Relaxed structures from a DFT study of the step GeH4(g) → GeH3* + H* (at the two atoms of one dimer (bare Si and bare Si)) on clean Si(001)-2×1

They can include metastable forms, forms that only their symmetry keeps from distorting, and reference structures, such as a clean host or a free molecule. Many lattices were held, and may come from another functional. Learned potentials proposed many of the starting structures, and made any amorphous part.

A slab (1 Ge, 36 H and 112 Si atoms), relaxed in r2SCAN+rVV10 with the first 64 atoms held:
149
Lattice="15.3748 0 0 0 15.3748 0 0 0 22" pbc="T T F"
H 1.922 0.789 4.75
H 5.766 0.789 4.75
H 9.609 0.789 4.75
H 13.453 0.789 4.75
H 1.922 3.055 4.75
H 5.766 3.055 4.75
H 9.609 3.055 4.75
H 13.453 3.055 4.75
H 1.922 4.633 4.75
H 5.766 4.633 4.75
H 9.609 4.633 4.75
H 13.453 4.633 4.75
H 1.922 6.899 4.75
H 5.766 6.899 4.75
H 9.609 6.899 4.75
H 13.453 6.899 4.75
H 1.922 8.476 4.75
H 5.766 8.476 4.75
H 9.609 8.476 4.75
H 13.453 8.476 4.75
H 1.922 10.742 4.75
H 5.766 10.742 4.75
H 9.609 10.742 4.75
H 13.453 10.742 4.75
H 1.922 12.32 4.75
H 5.766 12.32 4.75
H 9.609 12.32 4.75
H 13.453 12.32 4.75
H 1.922 14.586 4.75
H 5.766 14.586 4.75
H 9.609 14.586 4.75
H 13.453 14.586 4.75
Si 1.922 1.922 5.718
Si 5.766 1.922 5.718
Si 9.609 1.922 5.718
Si 13.453 1.922 5.718
Si 1.922 5.766 5.718
Si 5.766 5.766 5.718
Si 9.609 5.766 5.718
Si 13.453 5.766 5.718
Si 1.922 9.609 5.718
Si 5.766 9.609 5.718
Si 9.609 9.609 5.718
Si 13.453 9.609 5.718
Si 1.922 13.453 5.718
Si 5.766 13.453 5.718
Si 9.609 13.453 5.718
Si 13.453 13.453 5.718
Si 0 1.922 7.077
Si 3.844 1.922 7.077
Si 7.687 1.922 7.077
Si 11.531 1.922 7.077
Si 0 5.766 7.077
Si 3.844 5.766 7.077
Si 7.687 5.766 7.077
Si 11.531 5.766 7.077
Si 0 9.609 7.077
Si 3.844 9.609 7.077
Si 7.687 9.609 7.077
Si 11.531 9.609 7.077
Si 0 13.453 7.077
Si 3.844 13.453 7.077
Si 7.687 13.453 7.077
Si 11.531 13.453 7.077
Si 3.861 0 8.436
Si 7.624 0 8.431
Si 11.545 0 8.435
Si 15.311 0 8.43
Si 3.904 3.842 8.428
Si 7.673 3.842 8.434
Si 11.589 3.844 8.435
Si 15.355 3.844 8.435
Si 3.859 7.687 8.434
Si 7.629 7.687 8.426
Si 11.559 7.687 8.426
Si 15.313 7.687 8.431
Si 3.904 11.533 8.428
Si 7.673 11.533 8.434
Si 11.589 11.531 8.435
Si 15.355 11.531 8.435
Si 1.89 0 9.688
Si 9.575 0 9.691
Si 1.952 3.844 9.687
Si 9.635 3.846 9.7
Si 1.891 7.687 9.69
Si 9.589 7.687 9.67
Si 1.952 11.531 9.687
Si 9.635 11.529 9.7
Si 5.74 0 9.892
Si 13.425 0 9.888
Si 5.791 3.837 9.882
Si 13.478 3.847 9.891
Si 5.742 7.687 9.881
Si 13.431 7.687 9.891
Si 5.791 11.537 9.881
Si 13.478 11.528 9.892
Si 1.923 1.923 11.012
Si 9.609 1.919 11.022
Si 1.923 5.764 11.015
Si 9.645 5.778 10.998
Si 1.923 9.61 11.014
Si 9.645 9.597 10.998
Si 1.923 13.452 11.013
Si 9.609 13.456 11.023
Si 5.769 1.922 11.301
Si 13.455 1.921 11.295
Si 5.757 5.761 11.28
Si 13.446 5.766 11.301
Si 5.756 9.613 11.28
Si 13.446 9.609 11.301
Si 5.768 13.453 11.3
Si 13.455 13.454 11.294
Si 0.108 1.816 12.547
Si 3.738 2.029 12.547
Si 3.74 5.656 12.548
Si 11.409 5.717 12.541
Si 7.802 5.808 12.491
Si 0.104 5.87 12.544
Si 0.104 9.503 12.545
Si 7.801 9.566 12.49
Si 3.739 9.72 12.548
Si 11.409 9.658 12.54
Si 3.738 13.347 12.548
Si 0.107 13.557 12.547
Si 7.794 1.805 12.561
Si 11.43 2.02 12.551
Si 11.431 13.355 12.552
Si 7.794 13.569 12.562
Si 2.854 0 13.281
Si 10.542 0 13.294
Si 0.99 3.844 13.281
Si 8.72 3.813 13.279
Si 2.862 7.688 13.28
Si 0.99 11.529 13.282
Si 8.719 11.56 13.279
Si 10.863 7.688 13.722
Si 8.458 7.687 13.758
Si 0.63 -0.001 14.001
Si 8.316 -0.001 14.021
Si 3.217 3.843 14.006
Si 10.932 3.863 13.966
Si 0.637 7.687 13.995
Si 3.217 11.533 14.007
Si 10.931 11.512 13.964
H 11.364 7.688 15.128
Ge 7.443 7.686 15.917
H 6.526 6.468 16.051
H 6.6 8.95 16.091
H 8.494 7.636 17.024

A slab (1 Ge, 36 H and 112 Si atoms), relaxed in rev-vdW-DF2 with the first 64 atoms held:
149
Lattice="15.3748 0 0 0 15.3748 0 0 0 22" pbc="T T F"
H 1.922 0.789 4.75
H 5.766 0.789 4.75
H 9.609 0.789 4.75
H 13.453 0.789 4.75
H 1.922 3.055 4.75
H 5.766 3.055 4.75
H 9.609 3.055 4.75
H 13.453 3.055 4.75
H 1.922 4.633 4.75
H 5.766 4.633 4.75
H 9.609 4.633 4.75
H 13.453 4.633 4.75
H 1.922 6.899 4.75
H 5.766 6.899 4.75
H 9.609 6.899 4.75
H 13.453 6.899 4.75
H 1.922 8.476 4.75
H 5.766 8.476 4.75
H 9.609 8.476 4.75
H 13.453 8.476 4.75
H 1.922 10.742 4.75
H 5.766 10.742 4.75
H 9.609 10.742 4.75
H 13.453 10.742 4.75
H 1.922 12.32 4.75
H 5.766 12.32 4.75
H 9.609 12.32 4.75
H 13.453 12.32 4.75
H 1.922 14.586 4.75
H 5.766 14.586 4.75
H 9.609 14.586 4.75
H 13.453 14.586 4.75
Si 1.922 1.922 5.718
Si 5.766 1.922 5.718
Si 9.609 1.922 5.718
Si 13.453 1.922 5.718
Si 1.922 5.766 5.718
Si 5.766 5.766 5.718
Si 9.609 5.766 5.718
Si 13.453 5.766 5.718
Si 1.922 9.609 5.718
Si 5.766 9.609 5.718
Si 9.609 9.609 5.718
Si 13.453 9.609 5.718
Si 1.922 13.453 5.718
Si 5.766 13.453 5.718
Si 9.609 13.453 5.718
Si 13.453 13.453 5.718
Si 0 1.922 7.077
Si 3.844 1.922 7.077
Si 7.687 1.922 7.077
Si 11.531 1.922 7.077
Si 0 5.766 7.077
Si 3.844 5.766 7.077
Si 7.687 5.766 7.077
Si 11.531 5.766 7.077
Si 0 9.609 7.077
Si 3.844 9.609 7.077
Si 7.687 9.609 7.077
Si 11.531 9.609 7.077
Si 0 13.453 7.077
Si 3.844 13.453 7.077
Si 7.687 13.453 7.077
Si 11.531 13.453 7.077
Si 3.86 0 8.447
Si 7.625 0 8.444
Si 11.544 0 8.448
Si 15.312 0 8.444
Si 3.902 3.842 8.441
Si 7.673 3.842 8.445
Si 11.59 3.843 8.446
Si 15.355 3.844 8.446
Si 3.858 7.687 8.444
Si 7.63 7.687 8.438
Si 11.561 7.687 8.437
Si 15.314 7.687 8.444
Si 3.902 11.533 8.441
Si 7.673 11.533 8.445
Si 11.59 11.531 8.447
Si 15.355 11.531 8.446
Si 1.892 0 9.715
Si 9.576 0 9.72
Si 1.949 3.844 9.713
Si 9.635 3.844 9.722
Si 1.893 7.687 9.717
Si 9.592 7.687 9.693
Si 1.949 11.531 9.713
Si 9.635 11.531 9.722
Si 5.739 0 9.911
Si 13.424 0 9.908
Si 5.792 3.836 9.898
Si 13.479 3.847 9.911
Si 5.741 7.687 9.896
Si 13.431 7.687 9.911
Si 5.791 11.539 9.898
Si 13.479 11.527 9.911
Si 1.924 1.923 11.049
Si 9.649 5.775 11.03
Si 9.649 9.599 11.029
Si 9.611 1.921 11.06
Si 1.923 5.764 11.053
Si 1.924 9.611 11.052
Si 1.924 13.452 11.051
Si 9.611 13.454 11.061
Si 5.769 1.922 11.327
Si 13.456 1.922 11.322
Si 5.753 5.76 11.3
Si 13.445 5.766 11.33
Si 5.752 9.614 11.301
Si 13.445 9.609 11.33
Si 5.769 13.452 11.326
Si 13.456 13.453 11.321
Si 7.796 5.804 12.521
Si 7.796 9.569 12.521
Si 0.104 1.807 12.592
Si 7.789 1.797 12.607
Si 3.744 2.039 12.591
Si 11.437 2.033 12.597
Si 3.746 5.648 12.593
Si 11.411 5.706 12.585
Si 0.099 5.879 12.59
Si 0.099 9.494 12.59
Si 3.745 9.73 12.594
Si 11.411 9.67 12.585
Si 3.745 13.337 12.593
Si 11.437 13.344 12.597
Si 0.103 13.565 12.592
Si 7.788 13.576 12.607
Si 2.854 0.001 13.326
Si 10.545 0.001 13.337
Si 0.994 3.845 13.329
Si 8.729 3.811 13.327
Si 2.862 7.688 13.326
Si 0.994 11.528 13.329
Si 8.727 11.562 13.327
Si 8.451 7.687 13.795
Si 10.868 7.688 13.766
Si 0.614 -0.001 14.091
Si 8.301 -0.001 14.107
Si 3.239 3.843 14.098
Si 10.959 3.866 14.065
Si 0.62 7.686 14.086
Si 3.239 11.533 14.099
Si 10.957 11.51 14.064
H 11.367 7.689 15.186
Ge 7.356 7.685 15.93
H 6.411 6.468 16.02
H 6.511 8.968 16.075
H 8.364 7.618 17.092

A slab (1 Ge, 36 H and 112 Si atoms), relaxed in PBEsol with the first 64 atoms held:
149
Lattice="15.3748 0 0 0 15.3748 0 0 0 22" pbc="T T F"
H 1.922 0.789 4.75
H 5.766 0.789 4.75
H 9.609 0.789 4.75
H 13.453 0.789 4.75
H 1.922 3.055 4.75
H 5.766 3.055 4.75
H 9.609 3.055 4.75
H 13.453 3.055 4.75
H 1.922 4.633 4.75
H 5.766 4.633 4.75
H 9.609 4.633 4.75
H 13.453 4.633 4.75
H 1.922 6.899 4.75
H 5.766 6.899 4.75
H 9.609 6.899 4.75
H 13.453 6.899 4.75
H 1.922 8.476 4.75
H 5.766 8.476 4.75
H 9.609 8.476 4.75
H 13.453 8.476 4.75
H 1.922 10.742 4.75
H 5.766 10.742 4.75
H 9.609 10.742 4.75
H 13.453 10.742 4.75
H 1.922 12.32 4.75
H 5.766 12.32 4.75
H 9.609 12.32 4.75
H 13.453 12.32 4.75
H 1.922 14.586 4.75
H 5.766 14.586 4.75
H 9.609 14.586 4.75
H 13.453 14.586 4.75
Si 1.922 1.922 5.718
Si 5.766 1.922 5.718
Si 9.609 1.922 5.718
Si 13.453 1.922 5.718
Si 1.922 5.766 5.718
Si 5.766 5.766 5.718
Si 9.609 5.766 5.718
Si 13.453 5.766 5.718
Si 1.922 9.609 5.718
Si 5.766 9.609 5.718
Si 9.609 9.609 5.718
Si 13.453 9.609 5.718
Si 1.922 13.453 5.718
Si 5.766 13.453 5.718
Si 9.609 13.453 5.718
Si 13.453 13.453 5.718
Si 0 1.922 7.077
Si 3.844 1.922 7.077
Si 7.687 1.922 7.077
Si 11.531 1.922 7.077
Si 0 5.766 7.077
Si 3.844 5.766 7.077
Si 7.687 5.766 7.077
Si 11.531 5.766 7.077
Si 0 9.609 7.077
Si 3.844 9.609 7.077
Si 7.687 9.609 7.077
Si 11.531 9.609 7.077
Si 0 13.453 7.077
Si 3.844 13.453 7.077
Si 7.687 13.453 7.077
Si 11.531 13.453 7.077
Si 3.86 0 8.435
Si 7.617 0 8.43
Si 11.545 0 8.434
Si 15.305 0 8.43
Si 3.91 3.842 8.429
Si 7.673 3.842 8.434
Si 11.592 3.844 8.436
Si 15.354 3.844 8.434
Si 3.859 7.687 8.433
Si 7.624 7.687 8.427
Si 11.559 7.687 8.426
Si 15.306 7.687 8.431
Si 3.91 11.533 8.428
Si 7.673 11.532 8.434
Si 11.592 11.53 8.436
Si 15.355 11.531 8.434
Si 1.888 0 9.687
Si 9.573 0 9.688
Si 1.953 3.844 9.685
Si 9.636 3.846 9.703
Si 1.889 7.687 9.688
Si 9.588 7.687 9.669
Si 1.953 11.531 9.685
Si 9.636 11.529 9.704
Si 5.735 0 9.891
Si 13.421 0 9.887
Si 5.796 3.836 9.882
Si 13.48 3.847 9.892
Si 5.738 7.687 9.881
Si 13.427 7.687 9.892
Si 5.796 11.538 9.882
Si 13.48 11.528 9.892
Si 1.923 1.923 11.014
Si 9.609 1.917 11.024
Si 1.922 5.764 11.016
Si 9.644 5.779 11.005
Si 1.922 9.611 11.015
Si 9.643 9.596 11.005
Si 1.923 13.452 11.015
Si 9.609 13.458 11.025
Si 5.77 1.921 11.297
Si 13.456 1.92 11.29
Si 5.754 5.761 11.276
Si 13.444 5.765 11.298
Si 5.753 9.613 11.276
Si 13.444 9.609 11.299
Si 5.77 13.453 11.296
Si 13.456 13.454 11.289
Si 0.105 1.799 12.544
Si 3.741 2.046 12.544
Si 11.434 2.034 12.548
Si 3.74 5.64 12.546
Si 11.411 5.702 12.543
Si 7.795 5.811 12.492
Si 0.101 5.886 12.541
Si 0.101 9.487 12.541
Si 7.794 9.562 12.492
Si 3.739 9.738 12.546
Si 11.411 9.673 12.542
Si 3.742 13.331 12.545
Si 11.435 13.342 12.549
Si 0.105 13.573 12.545
Si 7.792 1.783 12.56
Si 7.791 13.59 12.561
Si 2.839 0.001 13.231
Si 10.526 0.001 13.249
Si 1.006 3.844 13.233
Si 8.743 3.804 13.227
Si 2.844 7.689 13.23
Si 1.006 11.528 13.233
Si 8.741 11.569 13.227
Si 10.867 7.688 13.707
Si 8.468 7.686 13.761
Si 0.631 -0.001 14.025
Si 3.216 3.843 14.03
Si 10.938 3.86 13.991
Si 0.635 7.686 14.019
Si 3.217 11.535 14.031
Si 10.937 11.515 13.99
Si 8.315 -0.001 14.053
H 11.358 7.688 15.133
Ge 7.521 7.681 15.952
H 6.624 6.446 16.129
H 6.667 8.942 16.155
H 8.624 7.651 17.018
